Relaxed structures: Cd(0001) on Al-ended Ti2AlC(0001) (211 MAX structure)

The metal film is strained to fit the substrate, and the learned potential PET-MAD placed it. DFT then relaxed the substrate's upper half and the film's two nearest planes, with the rest of the film rigid.

The substrate's slab alone (14 Al, 14 C and 28 Ti atoms), relaxed in r2SCAN+rVV10:
56
Lattice="-1.5247 7.9226 0 -7.6235 2.6409 0 0 0 32.9083" pbc="T T F"
Ti -3.05 1.761 5.5
Ti -7.624 4.401 5.5
Ti -4.575 4.401 5.5
Ti -1.525 4.401 5.5
Ti -6.099 7.042 5.5
Ti -3.05 7.042 5.5
Ti -7.624 9.683 5.5
C -0.001 0 6.618
C -4.575 2.641 6.618
C -1.525 2.641 6.618
C -6.099 5.281 6.618
C -3.05 5.281 6.618
C -7.624 7.922 6.618
C -4.575 7.922 6.618
Ti -1.525 0.88 7.792
Ti -6.099 3.52 7.792
Ti -3.05 3.52 7.792
Ti -7.624 6.161 7.792
Ti -4.575 6.161 7.792
Ti -1.525 6.161 7.792
Ti -6.099 8.802 7.792
Al -3.049 1.761 10.059
Al -7.623 4.401 10.059
Al -4.574 4.401 10.059
Al -1.525 4.401 10.059
Al -6.099 7.042 10.059
Al -3.049 7.042 10.059
Al -7.623 9.683 10.059
Ti -1.525 0.88 12.334
Ti -6.099 3.521 12.334
Ti -3.049 3.521 12.334
Ti -7.623 6.162 12.334
Ti -4.574 6.162 12.334
Ti -1.525 6.162 12.334
Ti -6.099 8.803 12.334
C 0 0 13.472
C -4.574 2.641 13.472
C -1.525 2.641 13.472
C -6.099 5.282 13.472
C -3.05 5.282 13.472
C -7.624 7.923 13.472
C -4.574 7.923 13.472
Ti -3.05 1.761 14.634
Ti -7.624 4.402 14.634
Ti -4.575 4.402 14.634
Ti -1.525 4.402 14.634
Ti -6.099 7.043 14.634
Ti -3.05 7.043 14.634
Ti -7.624 9.683 14.634
Al -1.525 0.88 16.864
Al -6.099 3.521 16.864
Al -3.05 3.521 16.864
Al -7.624 6.162 16.864
Al -4.574 6.162 16.864
Al -1.525 6.162 16.864
Al -6.099 8.803 16.864

The strained film alone (28 Cd atoms), relaxed in r2SCAN+rVV10:
28
Lattice="-1.5247 7.9226 0 -7.6235 2.6409 0 0 0 32.9083" pbc="T T F"
Cd -3.023 1.855 19.35
Cd -5.419 3.742 19.35
Cd -2.588 4.873 19.35
Cd -7.815 5.628 19.35
Cd -4.983 6.76 19.35
Cd -2.152 7.892 19.35
Cd -7.379 8.646 19.35
Cd -4.776 2.102 22.043
Cd -1.945 3.234 22.043
Cd -7.172 3.988 22.043
Cd -4.341 5.12 22.043
Cd -1.509 6.252 22.043
Cd -6.737 7.006 22.043
Cd -3.905 8.138 22.043
Cd -3.026 1.856 24.664
Cd -5.422 3.742 24.664
Cd -2.59 4.874 24.664
Cd -7.818 5.629 24.664
Cd -4.986 6.76 24.664
Cd -2.155 7.892 24.664
Cd -7.382 8.647 24.664
Cd -4.768 2.107 27.449
Cd -1.937 3.239 27.449
Cd -7.164 3.994 27.449
Cd -4.333 5.126 27.449
Cd -1.501 6.257 27.449
Cd -6.729 7.012 27.449
Cd -3.897 8.144 27.449
